Relaxed point defects in KCd2Zn2P3 (R-3m)

Each is one defect in a periodic cell, named by the atoms that it adds and removes. Nearby atoms may have rearranged, and its site needn't be the most stable one. Unless it was free, the lattice is the bulk crystal's, which may come from another functional.

One P vacancy (Cd14K7P20Zn14, charge +3), relaxed in r2SCAN:
55
Lattice="-10.2195 -3.5401 0 -8.1756 7.0803 0 -2.0439 -1.1801 -12.4115" pbc="T T T"
K -8.168 2.359 -12.402
P -10.205 -3.541 -10.081
P -8.185 0.007 -10.066
P -14.297 3.541 -10.055
P -16.355 -0.001 -10.007
P -12.267 -0.012 -10.047
P -4.087 -0.016 -10.045
P -10.233 3.549 -10.045
Zn -12.24 -2.384 -9.853
Zn -8.172 -2.356 -9.877
Zn -14.301 1.148 -9.855
Zn -10.232 1.158 -9.86
Zn -6.143 1.163 -9.852
Zn -8.17 4.72 -9.864
Zn -12.263 4.707 -9.808
Cd -4.085 0.388 -7.572
Cd -14.619 3.33 -7.581
Cd -9.918 3.38 -7.567
Cd -10.212 -3.534 -7.533
Cd -12.262 0.045 -7.498
Cd -8.192 -0.036 -7.52
Cd -6.159 3.542 -7.451
P -12.242 -2.386 -6.241
P -8.124 -2.376 -6.218
P -6.12 1.127 -6.22
P -14.33 1.203 -6.173
P -10.23 1.226 -6.199
P -8.227 4.738 -6.198
Cd -10.192 -1.187 -4.966
Cd -6.438 -1.02 -4.852
Cd -4.092 2.308 -4.917
Cd -16.359 2.355 -4.883
Cd -8.16 2.392 -4.9
Cd -12.265 1.97 -4.845
Cd -9.909 6.108 -4.836
Zn -8.184 -2.365 -2.558
Zn -12.268 -2.325 -2.562
Zn -14.327 1.2 -2.554
Zn -10.207 1.2 -2.56
Zn -6.121 1.202 -2.555
Zn -12.268 4.737 -2.619
Zn -8.179 4.718 -2.545
P -10.213 -1.175 -2.41
P -6.124 -1.188 -2.375
P -12.265 2.378 -2.374
P -8.164 2.355 -2.354
P -4.083 2.37 -2.368
P -10.231 5.902 -2.366
P -16.364 2.356 -2.338
K -10.225 -3.527 -0.007
K -12.264 0.001 -0.004
K -8.182 0.002 -0.014
K -4.092 0.012 -0.007
K -14.3 3.527 -0.001
K -10.214 3.53 -0.002

One P vacancy (Cd14K7P20Zn14, charge -3), relaxed in r2SCAN:
55
Lattice="-10.2195 -3.5401 0 -8.1756 7.0803 0 -2.0439 -1.1801 -12.4115" pbc="T T T"
K -10.244 -1.16 -12.377
P -10.222 3.541 -10.155
P -4.084 0.044 -10.107
P -14.321 3.535 -10.105
P -10.219 -3.53 -9.963
P -16.386 0.006 -10.002
P -12.275 0.024 -9.955
P -8.178 0.005 -10.011
Zn -12.275 -2.353 -9.713
Zn -8.143 -2.379 -9.729
Zn -14.342 1.184 -9.692
Zn -10.215 1.213 -9.716
Zn -6.115 1.168 -9.734
Zn -12.262 4.736 -9.651
Zn -8.226 4.696 -9.738
Cd -10.103 -3.556 -7.352
Cd -3.994 -0.437 -7.394
Cd -8.205 0.001 -7.38
Cd -6.282 3.47 -7.379
Cd -13.809 3.612 -7.443
Cd -10.805 3.774 -7.425
Cd -12.301 -0.01 -7.323
P -14.455 1.178 -6.267
P -7.832 -2.369 -6.229
P -6.089 1.085 -6.198
P -10.259 1.271 -6.222
P -8.518 4.727 -6.188
P -12.111 -2.362 -6.144
Cd -14.268 -1.176 -5.092
Cd -16.471 2.375 -5.065
Cd -5.548 -1.416 -4.992
Cd -10.062 -1.11 -5.038
Cd -8.143 2.356 -5.04
Cd -12.35 2.794 -5.024
Cd -10.718 5.82 -4.974
Zn -12.265 4.701 -2.766
Zn -12.235 -2.367 -2.736
Zn -8.127 -2.33 -2.676
Zn -14.301 1.178 -2.718
Zn -10.235 1.192 -2.678
Zn -6.137 1.153 -2.703
Zn -8.207 4.738 -2.684
P -4.078 2.342 -2.461
P -16.355 2.355 -2.452
P -10.191 -1.186 -2.415
P -8.173 2.355 -2.407
P -6.128 -1.178 -2.263
P -12.27 2.312 -2.312
P -10.207 5.904 -2.311
K -10.213 -3.521 0
K -12.264 0.002 -0.004
K -4.057 -0.011 -0.006
K -14.315 3.521 -0.007
K -10.249 3.55 -0.004
K -6.109 3.521 -0.037

One P vacancy (Cd14K7P20Zn14, charge +1), relaxed in r2SCAN:
55
Lattice="-10.2195 -3.5401 0 -8.1756 7.0803 0 -2.0439 -1.1801 -12.4115" pbc="T T T"
K -12.279 2.355 -12.399
K -10.244 5.885 -12.394
P -16.366 -0.006 -10.069
P -8.181 0.005 -10.051
P -10.202 -3.548 -10.048
P -12.278 -0.004 -9.983
P -4.08 -0.011 -9.911
P -14.299 3.54 -9.936
P -10.242 3.543 -9.906
Zn -8.162 -2.365 -9.77
Zn -6.13 1.162 -9.77
Zn -8.186 4.702 -9.752
Zn -12.237 -2.379 -9.746
Zn -14.327 1.162 -9.731
Zn -10.231 1.168 -9.724
Zn -12.268 4.707 -9.734
Cd -10.11 -3.568 -7.47
Cd -8.173 0.039 -7.475
Cd -6.2 3.484 -7.5
Cd -12.32 -0.051 -7.403
Cd -4.033 -0.063 -7.336
Cd -14.137 3.642 -7.348
Cd -10.46 3.659 -7.315
P -12.136 -2.435 -6.182
P -8.1 -2.304 -6.2
P -6.097 1.137 -6.186
P -14.437 1.246 -6.222
P -10.253 1.211 -6.219
P -8.25 4.657 -6.226
Cd -5.901 -1.312 -5.099
Cd -12.316 2.508 -5.103
Cd -10.385 5.786 -5.067
Cd -14.252 -1.122 -4.997
Cd -10.139 -1.127 -4.914
Cd -8.185 2.327 -4.943
Cd -16.468 2.389 -4.949
Zn -12.249 -2.35 -2.687
Zn -8.168 -2.344 -2.657
Zn -14.327 1.196 -2.674
Zn -10.224 1.198 -2.67
Zn -6.12 1.191 -2.696
Zn -12.261 4.732 -2.682
Zn -8.185 4.724 -2.651
P -6.113 -1.186 -2.506
P -12.271 2.369 -2.52
P -10.226 5.894 -2.479
P -16.364 2.365 -2.372
P -8.17 2.353 -2.37
P -4.073 2.361 -2.421
P -10.21 -1.178 -2.347
K -12.262 0.003 -0.008
K -8.165 0.005 -0.004
K -4.071 -0.003 -0.023
K -14.282 3.546 -0.023
K -6.143 3.533 -0.004

One P vacancy (Cd14K7P20Zn14, charge -1), relaxed in r2SCAN:
55
Lattice="-10.2195 -3.5401 0 -8.1756 7.0803 0 -2.0439 -1.1801 -12.4115" pbc="T T T"
K -10.209 -1.168 -12.389
K -6.1 -1.171 -12.407
K -2.049 -1.174 -12.388
P -14.319 3.508 -10.077
P -10.225 3.514 -10.07
P -10.205 -3.553 -9.961
P -16.384 -0.016 -10.046
P -12.279 -0.015 -9.998
P -8.163 -0.017 -10.04
P -4.075 -0.039 -9.797
Zn -12.243 -2.385 -9.715
Zn -8.136 -2.394 -9.739
Zn -14.344 1.153 -9.665
Zn -10.21 1.158 -9.705
Zn -6.121 1.156 -9.735
Zn -12.272 4.65 -9.71
Zn -8.22 4.684 -9.746
Cd -10.103 -3.529 -7.352
Cd -12.301 -0.129 -7.401
Cd -8.069 -0.056 -7.447
Cd -6.452 3.492 -7.448
Cd -13.771 3.575 -7.431
Cd -10.752 3.604 -7.413
Cd -4.022 0.028 -7.196
P -14.515 1.152 -6.388
P -10.184 1.13 -6.312
P -7.8 -2.376 -6.222
P -8.547 4.733 -6.192
P -6.167 1.226 -6.111
P -12.058 -2.339 -6.031
Cd -12.327 2.323 -5.222
Cd -16.469 2.345 -5.065
Cd -5.598 -1.243 -5.003
Cd -14.273 -1.058 -5.017
Cd -9.9 -1.133 -4.974
Cd -8.282 2.408 -4.974
Cd -10.757 5.86 -4.985
Zn -12.226 -2.33 -2.753
Zn -8.133 -2.323 -2.678
Zn -14.329 1.208 -2.708
Zn -10.227 1.208 -2.682
Zn -6.138 1.206 -2.704
Zn -12.259 4.792 -2.708
Zn -8.218 4.758 -2.675
P -12.276 2.398 -2.62
P -16.368 2.374 -2.455
P -10.185 -1.16 -2.375
P -8.185 2.379 -2.379
P -4.072 2.378 -2.42
P -6.128 -1.151 -2.345
P -10.212 5.936 -2.339
K -12.266 0.001 -0.005
K -14.301 3.53 -0.029
K -10.249 3.533 -0.011
K -6.145 3.529 -0.026

One interstitial K atom (Cd14K8P21Zn14, charge +1), relaxed in r2SCAN:
57
Lattice="-10.2195 -3.5401 0 -8.1756 7.0803 0 -2.0439 -1.1801 -12.4115" pbc="T T T"
P -10.173 -3.509 -10.075
P -16.319 -0.016 -10.111
P -12.262 0.042 -10.108
P -4.123 0.024 -10.076
P -14.341 3.531 -10.118
P -10.215 3.488 -10.081
Zn -12.255 -2.273 -9.964
Zn -18.314 1.124 -9.979
Zn -12.333 4.658 -9.973
Zn -8.144 -2.333 -9.924
P -8.17 0.007 -9.948
Zn -10.206 1.127 -9.919
Zn -6.157 1.181 -9.906
Zn -14.305 1.18 -9.801
K -10.204 5.899 -8.257
Cd -9.808 -3.302 -7.453
Cd -12.23 -0.036 -7.499
Cd -4.51 0.198 -7.459
Cd -10.209 3.071 -7.467
Cd -6.21 3.526 -7.507
Cd -14.311 3.607 -7.507
Cd -8.197 -0.001 -7.318
P -14.326 1.181 -6.424
P -12.26 -2.389 -6.293
P -12.228 4.717 -6.306
P -8.191 4.744 -6.258
P -8.033 -2.324 -5.984
P -10.284 1.049 -5.997
P -6.231 1.286 -6.017
Cd -14.207 -1.104 -5.031
Cd -16.315 2.22 -4.992
Cd -12.416 2.397 -5.015
Cd -10.223 5.897 -4.974
Cd -10.285 -1.388 -4.891
Cd -5.906 -1.143 -4.912
Cd -8.319 2.502 -4.9
Zn -8.162 -2.349 -2.702
Zn -10.241 1.181 -2.716
Zn -6.144 1.219 -2.736
Zn -12.269 -2.335 -2.626
Zn -14.313 1.196 -2.641
Zn -12.267 4.737 -2.629
Zn -8.182 4.735 -2.629
P -4.086 2.374 -2.452
P -6.124 -1.162 -2.366
P -16.35 2.354 -2.411
P -12.278 2.369 -2.443
P -8.193 2.363 -2.354
P -10.223 5.91 -2.407
P -10.215 -1.184 -2.338
K -12.274 0.038 -0.088
K -8.149 0.018 -0.089
K -4.113 0.054 -0.088
K -18.381 3.531 -0.076
K -14.293 3.54 -0.091
K -10.253 3.512 -0.089
K -6.123 3.498 -0.091

One interstitial Zn atom (Cd14K7P21Zn15, charge +2), relaxed in r2SCAN:
57
Lattice="-10.2195 -3.5401 0 -8.1756 7.0803 0 -2.0439 -1.1801 -12.4115" pbc="T T T"
P -16.274 -0.063 -10.075
P -12.238 0.121 -10.088
P -14.411 3.516 -10.078
P -10.27 -3.555 -10.04
P -8.168 -0.005 -10.019
P -4.048 -0.006 -10.037
P -10.219 3.567 -10.044
Zn -12.267 -2.15 -9.689
Zn -14.302 1.18 -9.742
Zn -12.423 4.607 -9.679
Zn -8.023 4.598 -9.726
Zn -10.169 1.14 -9.595
Zn -6.167 1.158 -9.582
Zn -8.182 -2.333 -9.542
Zn -10.222 5.906 -9.34
Cd -16.298 0.011 -7.459
Cd -12.306 0.054 -7.468
Cd -14.329 3.482 -7.462
Cd -10.163 -3.505 -7.381
Cd -8.178 0.014 -7.405
Cd -4.174 0.045 -7.389
Cd -10.202 3.458 -7.396
P -12.267 4.703 -6.352
P -8.142 -2.363 -6.254
P -12.274 -2.346 -6.341
P -8.157 4.706 -6.317
P -14.305 1.178 -6.204
P -10.239 1.155 -6.244
P -6.151 1.206 -6.223
Cd -10.22 5.892 -5.058
Cd -14.282 -1.187 -4.967
Cd -10.232 -1.214 -5.008
Cd -6.082 -1.191 -4.992
Cd -16.354 2.34 -4.977
Cd -12.266 2.374 -4.974
Cd -8.203 2.374 -4.976
Zn -12.276 -2.34 -2.675
Zn -8.176 -2.343 -2.675
Zn -10.225 1.199 -2.652
Zn -6.136 1.191 -2.653
Zn -8.18 4.729 -2.671
Zn -14.306 1.191 -2.642
Zn -12.274 4.738 -2.648
P -10.221 -1.174 -2.451
P -10.227 5.905 -2.495
P -6.134 -1.179 -2.428
P -16.352 2.359 -2.42
P -12.264 2.37 -2.414
P -8.177 2.362 -2.418
P -4.089 2.357 -2.406
K -10.243 -3.534 -0.196
K -12.24 0.002 -0.056
K -14.325 3.536 -0.052
K -10.224 3.579 -0.067
K -8.162 0.016 -0.034
K -4.106 0.002 -0.026
K -6.124 3.511 -0.035

P in place of one Cd atom (Cd13K7P22Zn14, charge +3), loosely relaxed in r2SCAN:
56
Lattice="-10.2195 -3.5401 0 -8.1756 7.0803 0 -2.0439 -1.1801 -12.4115" pbc="T T T"
P -10.219 -3.543 -10.019
P -16.36 0.011 -10.011
P -12.272 -0.019 -9.972
P -8.18 -0.002 -10.048
P -4.095 -0.009 -10.027
P -14.289 3.541 -10.039
P -10.214 3.535 -10.027
Zn -8.169 -2.359 -9.855
Zn -14.304 1.166 -9.917
Zn -12.265 -2.392 -9.793
Zn -10.213 1.154 -9.82
Zn -6.147 1.16 -9.848
Zn -12.245 4.704 -9.819
Zn -8.178 4.713 -9.805
Cd -14.642 3.3 -7.554
Cd -10.161 -3.495 -7.485
Cd -15.961 -0.164 -7.537
Cd -8.191 0.02 -7.483
Cd -4.155 0.004 -7.489
Cd -12.34 0.376 -7.479
Cd -10.213 3.49 -7.491
P -8.092 -2.337 -6.196
P -10.261 1.135 -6.18
P -6.171 1.235 -6.185
P -12.251 -2.698 -5.966
P -14.345 1.21 -6.013
P -11.951 4.9 -5.932
P -8.472 4.894 -5.919
P -10.209 5.895 -5.093
Cd -10.229 -1.218 -4.963
Cd -6.084 -1.167 -4.945
Cd -4.051 2.254 -4.911
Cd -16.467 2.428 -4.873
Cd -12.191 2.433 -4.888
Cd -8.198 2.383 -4.949
P -10.219 5.907 -2.911
Zn -12.26 -2.272 -2.686
Zn -12.324 4.696 -2.685
Zn -8.115 4.693 -2.689
Zn -8.164 -2.341 -2.618
Zn -14.314 1.194 -2.618
Zn -10.227 1.185 -2.621
Zn -6.139 1.203 -2.618
P -10.206 -1.181 -2.392
P -6.126 -1.166 -2.376
P -8.185 2.355 -2.379
P -4.089 2.363 -2.357
P -16.353 2.368 -2.32
P -12.263 2.358 -2.334
K -10.225 -3.531 -0.031
K -12.263 -0.013 -0.01
K -8.185 0.002 -0.011
K -4.087 -0.001 -0.042
K -10.193 3.526 -0.032
K -6.129 3.532 -0.009
K -14.313 3.55 -0.015

P in place of one Cd atom (Cd13K7P22Zn14, charge +1), loosely relaxed in r2SCAN:
56
Lattice="-10.2195 -3.5401 0 -8.1756 7.0803 0 -2.0439 -1.1801 -12.4115" pbc="T T T"
K -10.235 -1.174 -12.399
P -8.171 -0.002 -10.062
P -10.206 -3.541 -10.018
P -16.356 0 -10.033
P -12.269 -0.017 -9.96
P -4.079 -0.011 -9.992
P -14.276 3.529 -9.998
P -10.214 3.532 -10.032
Zn -12.249 -2.385 -9.79
Zn -8.142 -2.372 -9.784
Zn -14.307 1.152 -9.792
Zn -10.226 1.152 -9.792
Zn -6.129 1.163 -9.794
Zn -12.242 4.702 -9.803
Zn -8.174 4.713 -9.842
Cd -8.199 0.043 -7.491
Cd -10.218 3.538 -7.466
Cd -6.208 3.586 -7.455
Cd -10.183 -3.507 -7.447
Cd -12.339 -0.038 -7.363
Cd -4.1 0.021 -7.42
Cd -14.224 3.476 -7.416
P -8.072 -2.323 -6.271
P -10.259 1.181 -6.216
P -6.164 1.219 -6.214
P -14.441 1.181 -6.135
P -12.218 -2.51 -6.027
P -12.076 4.81 -5.959
P -8.3 4.807 -6.025
P -10.2 5.847 -5.108
Cd -10.111 -1.188 -4.977
Cd -12.29 2.328 -4.961
Cd -6.135 -1.09 -4.927
Cd -8.232 2.345 -4.933
Cd -4.122 2.336 -4.944
Cd -16.402 2.491 -4.887
Zn -12.263 -2.323 -2.827
Zn -12.304 4.702 -2.801
P -10.216 5.877 -2.81
Zn -8.127 4.707 -2.744
Zn -8.166 -2.328 -2.595
Zn -14.326 1.182 -2.618
Zn -10.232 1.188 -2.635
Zn -6.14 1.196 -2.613
P -10.219 -1.181 -2.397
P -12.276 2.35 -2.379
P -4.087 2.35 -2.367
P -8.181 2.354 -2.355
P -6.123 -1.172 -2.349
P -16.351 2.378 -2.316
K -12.265 -0.025 -0.012
K -4.05 -0.014 -0.045
K -0.041 -0.001 -0.045
K -10.228 3.54 -0.044
K -6.137 3.533 -0.013
K -14.271 3.558 -0.002

P in place of one Zn atom (Cd14K7P22Zn13, charge +1), relaxed in r2SCAN:
56
Lattice="-10.2195 -3.5401 0 -8.1756 7.0803 0 -2.0439 -1.1801 -12.4115" pbc="T T T"
P -10.149 -3.53 -10.059
P -4.072 -0.105 -10.096
P -8.201 0.073 -10.065
P -14.189 3.618 -10.108
P -10.337 3.594 -10.101
P -16.36 0.016 -10.034
P -12.31 -0.046 -10.036
Zn -12.215 -2.428 -9.736
Zn -8.135 -2.284 -9.711
Zn -14.29 1.178 -9.721
Zn -10.299 1.154 -9.719
Zn -6.126 1.162 -9.737
Zn -8.192 4.739 -9.716
P -12.262 4.702 -9.478
Cd -10.224 -3.534 -7.459
Cd -8.183 0.018 -7.46
Cd -12.278 -0.018 -7.436
Cd -4.089 -0.011 -7.401
Cd -14.286 3.542 -7.407
Cd -10.242 3.55 -7.394
Cd -6.138 3.537 -7.433
P -8.17 -2.359 -6.285
P -10.226 1.172 -6.256
P -8.181 4.725 -6.258
P -12.254 -2.377 -6.238
P -14.308 1.177 -6.242
P -6.136 1.165 -6.246
P -12.27 4.72 -6.076
Cd -10.204 -1.195 -4.985
Cd -12.259 2.315 -4.951
Cd -4.085 2.339 -4.99
Cd -16.344 2.369 -4.996
Cd -8.183 2.357 -4.993
Cd -6.172 -1.176 -4.946
Cd -10.183 5.904 -4.946
Zn -14.311 1.195 -2.657
Zn -12.269 4.737 -2.688
Zn -12.269 -2.35 -2.638
Zn -8.184 -2.336 -2.627
Zn -10.229 1.195 -2.642
Zn -6.142 1.189 -2.645
Zn -8.181 4.737 -2.649
P -10.227 -1.175 -2.409
P -6.141 -1.176 -2.374
P -16.353 2.369 -2.423
P -12.268 2.36 -2.382
P -8.181 2.362 -2.419
P -4.093 2.363 -2.418
P -10.216 5.904 -2.379
K -4.084 0.006 -0.056
K -10.226 3.539 -0.056
K -12.278 0.006 -0.045
K -8.184 0.015 -0.023
K -18.386 3.537 -0.047
K -14.297 3.541 -0.041
K -6.132 3.551 -0.048

K in place of one Cd atom (Cd13K8P21Zn14, charge -1), relaxed in r2SCAN:
56
Lattice="-10.2195 -3.5401 0 -8.1756 7.0803 0 -2.0439 -1.1801 -12.4115" pbc="T T T"
K -8.167 2.345 -12.397
K -12.196 -4.68 -12.287
K -6.199 -1.123 -12.315
K -12.258 2.313 -12.346
P -16.323 -0.029 -10.155
P -12.249 0.025 -10.108
P -4.08 -0.004 -10.06
P -14.359 3.522 -10.13
P -10.204 3.539 -10.073
P -10.222 -3.533 -10.042
P -8.175 0.001 -9.946
Zn -14.307 1.161 -9.865
Zn -8.199 -2.378 -9.79
Zn -10.207 1.187 -9.787
Zn -6.108 1.156 -9.794
Zn -12.262 -2.338 -9.678
Zn -12.291 4.676 -9.709
Zn -8.13 4.693 -9.644
Cd -16.17 -0.136 -7.564
Cd -4.098 -0.001 -7.469
Cd -12.239 0.168 -7.515
Cd -14.536 3.464 -7.548
Cd -10.227 3.53 -7.482
Cd -10.202 -3.496 -7.44
Cd -8.187 0.002 -7.343
P -12.435 4.609 -6.615
P -8.011 4.632 -6.629
P -12.27 -2.208 -6.509
P -14.323 1.177 -6.153
P -8.197 -2.349 -6.072
P -10.212 1.225 -6.113
P -6.107 1.159 -6.136
Cd -6.013 -1.275 -5.01
Cd -14.217 -1.209 -4.982
Cd -10.333 -1.19 -4.989
Cd -16.449 2.268 -5.013
Cd -12.305 2.473 -5.012
Cd -8.123 2.48 -5.021
K -10.228 5.825 -4.925
Zn -8.171 -2.343 -2.668
Zn -10.227 1.208 -2.664
Zn -14.313 1.197 -2.64
Zn -6.129 1.21 -2.645
P -10.217 -1.178 -2.394
P -6.111 -1.168 -2.41
Zn -2.031 1.148 -2.434
P -16.376 2.357 -2.417
P -12.267 2.395 -2.411
P -8.178 2.388 -2.415
P -4.068 2.357 -2.386
Zn -12.218 4.779 -2.4
Zn -8.231 4.771 -2.408
P -10.215 5.92 -1.931
K -12.224 -0.004 -0.02
K -8.169 0.005 -0.012
K -14.373 3.52 -0.015

K in place of one Zn atom (Cd14K8P21Zn13, charge -1), loosely relaxed in r2SCAN:
56
Lattice="-10.2195 -3.5401 0 -8.1756 7.0803 0 -2.0439 -1.1801 -12.4115" pbc="T T T"
K -6.101 -1.227 -12.352
K -2.099 -1.19 -12.347
K -12.251 2.418 -12.348
P -4.088 0.371 -10.181
P -14.626 3.32 -10.168
P -9.917 3.396 -10.159
P -10.367 -3.527 -9.995
P -8.103 -0.142 -9.996
P -16.351 -0.01 -9.995
P -12.159 0.134 -9.996
Zn -8.314 -2.494 -9.854
Zn -12.274 -2.182 -9.855
Zn -10.034 1.127 -9.853
Zn -18.311 1.204 -9.859
Zn -6.195 1.22 -9.855
Zn -14.305 1.066 -9.833
K -12.302 4.728 -9.298
Cd -4.096 0.31 -7.574
Cd -14.579 3.383 -7.567
Cd -9.974 3.428 -7.562
Cd -10.263 -3.531 -7.415
Cd -12.227 0.042 -7.417
Cd -8.165 -0.039 -7.419
Cd -6.154 3.539 -7.422
P -12.265 4.732 -6.335
P -12.272 -2.329 -6.158
P -14.303 1.157 -6.159
P -10.178 1.189 -6.156
P -8.195 -2.388 -6.141
P -6.151 1.177 -6.148
P -8.169 4.738 -6.128
Cd -6.042 -1.25 -5.024
Cd -12.25 2.467 -5.048
Cd -10.318 5.861 -5.02
Cd -10.218 -1.177 -4.94
Cd -16.334 2.339 -4.925
Cd -4.1 2.34 -4.932
Cd -8.164 2.374 -4.911
Zn -14.312 1.191 -2.685
Zn -10.223 1.207 -2.653
Zn -12.261 -2.35 -2.62
Zn -8.189 -2.355 -2.648
Zn -6.133 1.177 -2.636
Zn -12.271 4.741 -2.621
Zn -8.195 4.731 -2.626
P -10.22 -1.172 -2.354
P -6.139 -1.187 -2.407
P -16.367 2.349 -2.352
P -12.267 2.376 -2.441
P -4.082 2.354 -2.357
P -10.228 5.904 -2.401
P -8.174 2.359 -2.328
K -12.26 0.145 -0.059
K -14.406 3.482 -0.064
K -8.168 -0.007 -0.001
K -6.037 3.482 -0.039

Zn in place of one K atom (Cd14K6P21Zn15, charge +1), relaxed in r2SCAN:
56
Lattice="-10.2195 -3.5401 0 -8.1756 7.0803 0 -2.0439 -1.1801 -12.4115" pbc="T T T"
K -14.279 -1.29 -12.372
K -10.252 -1.334 -12.351
K -6.001 -1.14 -12.388
K -16.493 2.395 -12.354
K -8.274 2.445 -12.375
K -12.183 2.457 -12.378
P -16.364 0.013 -10.013
P -12.262 -0.023 -10.011
P -8.177 -0.007 -10.017
P -4.074 0.006 -9.953
P -14.291 3.554 -10.017
P -10.21 3.542 -9.919
Zn -12.244 -2.419 -9.778
Zn -14.301 1.171 -9.804
Zn -10.224 1.164 -9.781
Zn -6.129 1.172 -9.773
Zn -12.222 4.732 -9.789
Zn -8.197 4.73 -9.773
P -10.196 -3.538 -9.737
Zn -8.15 -2.373 -9.746
Cd -12.252 -0.053 -7.45
Cd -8.206 -0.018 -7.451
Cd -14.334 3.6 -7.453
Cd -16.4 0.044 -7.45
Cd -4.051 0.011 -7.409
Cd -10.163 3.555 -7.374
Cd -10.221 -3.525 -7.176
P -14.274 1.199 -6.258
P -6.141 1.183 -6.252
P -10.251 1.183 -6.163
P -12.274 4.686 -6.168
P -8.101 -2.294 -5.975
P -12.346 -2.303 -5.946
P -8.143 4.647 -5.921
Cd -10.214 -1.112 -4.979
Cd -16.217 2.346 -5.014
Cd -10.284 5.863 -5.02
Cd -5.955 -1.067 -4.91
Cd -8.16 2.121 -4.91
Cd -12.285 2.34 -4.926
Cd -4.293 2.493 -4.934
Zn -12.402 -2.263 -3.082
Zn -8.175 4.552 -3.145
Zn -8.053 -2.275 -3.042
Zn -14.283 1.186 -2.572
Zn -10.245 1.22 -2.612
Zn -6.147 1.188 -2.576
Zn -12.292 4.705 -2.615
P -10.233 -1.228 -2.382
P -16.405 2.364 -2.408
P -10.175 5.914 -2.415
P -6.089 -1.164 -2.311
P -8.194 2.3 -2.315
P -12.27 2.356 -2.309
P -4.139 2.393 -2.339
Zn -10.225 -3.557 -1.95
